Relaxed surfaces of PrRh3B2 (P6/mmm)

Miller indices refer to the conventional cell with roughly a = 5.5 Å, c = 3.1 Å. A slab's termination, or an adsorbate's site, needn't be the most stable one. Unless it was free, the lattice is the bulk crystal's, which may come from another functional.

A (10-11) slab (12 B, 6 Pr and 18 Rh atoms), relaxed in RPBE:
36
Lattice="6.3716 0 0 1.5741 9.9628 0 0 0 23.4843" pbc="T T F"
Rh 4.768 2.298 8.153
B 6.59 3.104 8.423
B 4.359 8.229 8.518
Pr 3.758 5.075 8.785
Pr 1.594 9.78 8.764
Rh 3.306 0.064 9.243
Rh 2.047 2.522 9.243
Rh 0.797 5.008 9.271
Rh 6.069 7.466 9.308
B 1.685 6.903 9.919
B 4.079 2.019 10.036
Rh 3.54 7.84 10.403
Rh 6.029 2.897 10.571
B 1.663 3.858 10.834
B 5.611 8.853 10.842
Pr 1.574 0.758 11.742
Rh 4.76 0.758 11.742
Rh 2.361 5.739 11.742
Pr 5.547 5.739 11.742
Rh 7.541 8.227 11.722
Rh 3.553 3.252 11.762
B 5.483 2.626 12.642
B 3.06 7.621 12.65
Rh 5.065 8.582 12.913
Rh 1.183 3.639 13.082
B 7.015 9.46 13.449
B 3.037 4.576 13.565
Rh 6.214 1.452 14.241
Rh 5.025 4.013 14.177
Rh 3.925 6.471 14.213
Rh 2.675 8.957 14.241
Pr 3.128 1.699 14.72
Pr 7.336 6.404 14.699
B 6.735 3.25 14.966
B 4.504 8.375 15.062
Rh 6.325 9.18 15.332

A (10-11) slab with H added as an adsorbate (12 B, 1 H, 6 Pr and 18 Rh atoms), relaxed in RPBE with the first 21 atoms held:
37
Lattice="6.3716 0 0 1.5741 9.9628 0 0 0 23.4843" pbc="T T F"
Rh 4.768 2.298 6.903
B 6.59 3.104 7.173
B 4.359 8.229 7.268
Pr 3.758 5.075 7.535
Pr 1.594 9.78 7.514
Rh 3.306 0.064 7.993
Rh 2.047 2.522 7.993
Rh 0.797 5.008 8.021
Rh 6.069 7.466 8.058
B 1.685 6.903 8.669
B 4.079 2.019 8.786
Rh 3.54 7.84 9.153
Rh 6.029 2.897 9.321
B 1.663 3.858 9.584
B 5.611 8.853 9.592
Pr 1.574 0.758 10.492
Rh 4.76 0.758 10.492
Rh 3.553 3.252 10.512
Rh 2.361 5.739 10.492
Pr 5.547 5.739 10.492
Rh 7.541 8.227 10.472
B 5.495 2.619 11.396
B 3.059 7.619 11.404
Rh 5.061 8.585 11.659
Rh 1.175 3.633 11.819
B 7.023 9.516 12.202
B 3.054 4.536 12.323
Rh 5.071 3.996 12.915
Rh 6.255 1.501 12.982
Rh 3.923 6.451 12.954
Rh 2.661 8.942 12.994
Pr 3.118 1.77 13.51
Pr 7.347 6.313 13.508
B 4.508 8.358 13.791
B 6.884 3.34 13.892
Rh 6.316 9.184 14.061
H 1.118 3.634 14.94

A (10-11) slab with CH3 added as an adsorbate (12 B, 1 C, 3 H, 6 Pr and 18 Rh atoms), relaxed in RPBE with the first 21 atoms held:
40
Lattice="6.3716 0 0 1.5741 9.9628 0 0 0 23.4843" pbc="T T F"
Rh 4.768 2.298 6.903
B 6.59 3.104 7.173
B 4.359 8.229 7.268
Pr 3.758 5.075 7.535
Pr 1.594 9.78 7.514
Rh 3.306 0.064 7.993
Rh 2.047 2.522 7.993
Rh 0.797 5.008 8.021
Rh 6.069 7.466 8.058
B 1.685 6.903 8.669
B 4.079 2.019 8.786
Rh 3.54 7.84 9.153
Rh 6.029 2.897 9.321
B 1.663 3.858 9.584
B 5.611 8.853 9.592
Pr 1.574 0.758 10.492
Rh 4.76 0.758 10.492
Rh 3.553 3.252 10.512
Rh 2.361 5.739 10.492
Pr 5.547 5.739 10.492
Rh 7.541 8.227 10.472
B 5.501 2.623 11.395
B 3.064 7.624 11.403
Rh 5.074 8.588 11.664
Rh 1.195 3.645 11.87
B 7.032 9.526 12.217
B 3.056 4.536 12.345
Rh 5.075 3.999 12.911
Rh 6.273 1.502 12.967
Rh 3.93 6.458 12.951
Rh 2.685 8.955 13
Pr 3.183 1.696 13.438
Pr 7.329 6.41 13.438
B 4.527 8.341 13.803
B 6.851 3.33 13.959
Rh 6.334 9.184 14.087
C 1.03 3.599 15.451
H 1.994 3.115 15.713
H 1.191 4.662 15.734
H 6.67 3.213 16.178
